Relaxed crystal structures

KAgCO3 (Ibca), relaxed in r2SCANh:
{"group": "Ibca", "cell": {"a": 5.701, "b": 5.895, "c": 20.502}, "sites": [["K", "8e", 0, 0.25, 0.1806], ["Ag", "8d", 0.25, 0.135, 0], ["C", "8e", 0, 0.25, 0.3727], ["O", "8e", 0, 0.25, 0.3108], ["O", "16f", 0.1411, 0.115, 0.9029]]}

K2CO3 (P21/c), relaxed in r2SCANh:
{"group": "P2_1/c", "cell": {"a": 5.624, "b": 9.761, "c": 6.845, "beta": 99.28}, "sites": [["K", "4e", 0.2632, 0.2642, 0.0295], ["K", "4e", 0.2403, 0.5823, 0.7043], ["C", "4e", 0.2481, 0.5829, 0.2518], ["O", "4e", 0.2652, 0.457, 0.3088], ["O", "4e", 0.4153, 0.6378, 0.1704], ["O", "4e", 0.0631, 0.6535, 0.2798]]}

K2C2O5 (C2), relaxed in r2SCAN:
{"group": "C2", "cell": {"a": 7.332, "b": 10.004, "c": 3.566, "beta": 99.7}, "sites": [["K", "2b", 0, 0.355, 0.5], ["K", "2b", 0, -0.0716, 0.5], ["C", "4c", 0.1665, 0.6382, -0.053], ["O", "2a", 0, 0.7026, 0], ["O", "4c", 0.2702, 0.7166, -0.1854], ["O", "4c", 0.1923, 0.5194, 1.0424]]}

K2C2O5 (C2), relaxed in r2SCANh:
{"group": "C2", "cell": {"a": 7.318, "b": 9.993, "c": 3.557, "beta": 99.71}, "sites": [["K", "2b", 0, 0.355, 0.5], ["K", "2b", 0, 0.9289, 0.5], ["C", "4c", 0.1661, 0.6387, 0.948], ["O", "2a", 0, 0.7024, 0], ["O", "4c", 0.2698, 0.717, 0.8164], ["O", "4c", 0.192, 0.5201, 0.043]]}

KAgC2O5 (P21), relaxed in r2SCANh:
{"group": "P2_1", "cell": {"a": 3.428, "b": 9.73, "c": 7.076, "beta": 85.32}, "sites": [["Ag", "2a", -0.1716, 0.01, 0.2185], ["K", "2a", -0.0948, 0.4014, 0.312], ["C", "2a", 0.3857, 0.2392, 0.9901], ["C", "2a", 0.5306, 0.7027, 0.3542], ["O", "2a", 0.2669, 0.1822, 0.1431], ["O", "2a", 0.3583, 0.61, 0.4459], ["O", "2a", 0.3763, 0.3191, 0.5951], ["O", "2a", 0.3468, 0.1597, 0.8333], ["O", "2a", 0.4626, 0.8551, 0.0242]]}

K2C3O7 (C2), relaxed in r2SCAN:
{"group": "C2", "cell": {"a": 15.503, "b": 5.815, "c": 4.108, "beta": 78.38}, "sites": [["K", "4c", 0.1535, 0.02, 0.7813], ["C", "2a", 0, 0.4707, 0], ["C", "4c", 0.1358, 0.5365, 0.2347], ["O", "2a", 0, 0.2637, 0], ["O", "4c", 0.0613, 0.6116, 0.0798], ["O", "4c", 0.1431, 0.3323, 0.2928], ["O", "4c", 0.179, 0.7082, 0.2768]]}

KAgC2O5 (P1), relaxed in r2SCAN:
{"group": "P1", "cell": {"a": 6.838, "b": 5.522, "c": 3.746, "alpha": 84.14, "beta": 89.27, "gamma": 119.65}, "sites": [["K", "1a", 0.267, 0.1455, 0.7213], ["Ag", "1a", 0.6814, 0.9088, 0.3311], ["C", "1a", 0.1107, 0.552, 0.2204], ["C", "1a", 0.7609, 0.4807, 0.9187], ["O", "1a", -0.0453, 0.6359, 0.0974], ["O", "1a", 0.0723, 0.3099, 0.2031], ["O", "1a", 0.712, 0.2492, 0.8272], ["O", "1a", 0.2736, 0.752, 0.3389], ["O", "1a", 0.6515, 0.6084, 0.8698]]}

KAgC2O5 (P1), relaxed in r2SCANh:
{"group": "P1", "cell": {"a": 6.841, "b": 5.517, "c": 3.735, "alpha": 84.24, "beta": 89.41, "gamma": 119.61}, "sites": [["K", "1a", 0.267, 0.1455, 0.7213], ["Ag", "1a", 0.6803, 0.9084, 0.333], ["C", "1a", 0.1099, 0.5516, 0.2185], ["C", "1a", 0.761, 0.4801, 0.9188], ["O", "1a", 0.9548, 0.6347, 0.0949], ["O", "1a", 0.0714, 0.3098, 0.2026], ["O", "1a", 0.7122, 0.2496, 0.8255], ["O", "1a", 0.2727, 0.7513, 0.3365], ["O", "1a", 0.6511, 0.6064, 0.8732]]}

K2C3O7 (P1), relaxed in r2SCAN:
{"group": "P1", "cell": {"a": 7.793, "b": 6.336, "c": 3.706, "alpha": 87.9, "beta": 94.96, "gamma": 73.39}, "sites": [["K", "1a", 0.049, 0.487, 0.5], ["K", "1a", 0.6172, 1.0542, 0.3318], ["C", "1a", -0.0352, -0.0255, -0.1264], ["C", "1a", 0.2714, 0.0161, -0.0862], ["C", "1a", 0.567, 0.535, 0.6107], ["O", "1a", -0.1072, 0.8285, -0.04], ["O", "1a", 0.1511, -0.1124, -0.1295], ["O", "1a", 0.42, 0.925, -0.1947], ["O", "1a", 0.2242, 0.1929, 1.0631], ["O", "1a", 0.8888, 0.171, 0.7746], ["O", "1a", 0.6627, 0.6039, 0.45], ["O", "1a", 0.4762, 0.4495, -0.243]]}

KAgC2O5 (C2/c), relaxed in r2SCANh:
{"group": "C2/c", "cell": {"a": 3.499, "b": 21.243, "c": 7.093, "beta": 94.45}, "sites": [["Ag", "4a", 0, 0, 0], ["K", "4e", 0, 0.2992, 0.25], ["O", "4e", 0, 0.103, 0.25], ["C", "8f", -0.0789, 0.1329, 0.4175], ["O", "8f", -0.1899, 0.094, 0.536], ["O", "8f", 0.9663, 0.1895, 0.4408]]}

KAgC2O5 (P-1), relaxed in r2SCANh:
{"group": "P-1", "cell": {"a": 11.551, "b": 5.785, "c": 3.714, "alpha": 92.4, "beta": 77.95, "gamma": 105.62}, "sites": [["K", "2i", 0.3818, 0.6694, 0.4572], ["Ag", "2i", 0.0758, 0.7181, 0.2823], ["C", "2i", 0.3319, 0.1255, 0.0823], ["C", "2i", 0.1628, 0.2251, 0.8487], ["O", "2i", 0.2676, 0.2865, 0.0034], ["O", "2i", 0.2925, 0.908, 0.0361], ["O", "2i", 0.121, 0.0192, 0.7534], ["O", "2i", 0.4253, 0.233, 0.1969], ["O", "2i", 0.1254, 0.4073, 0.8208]]}
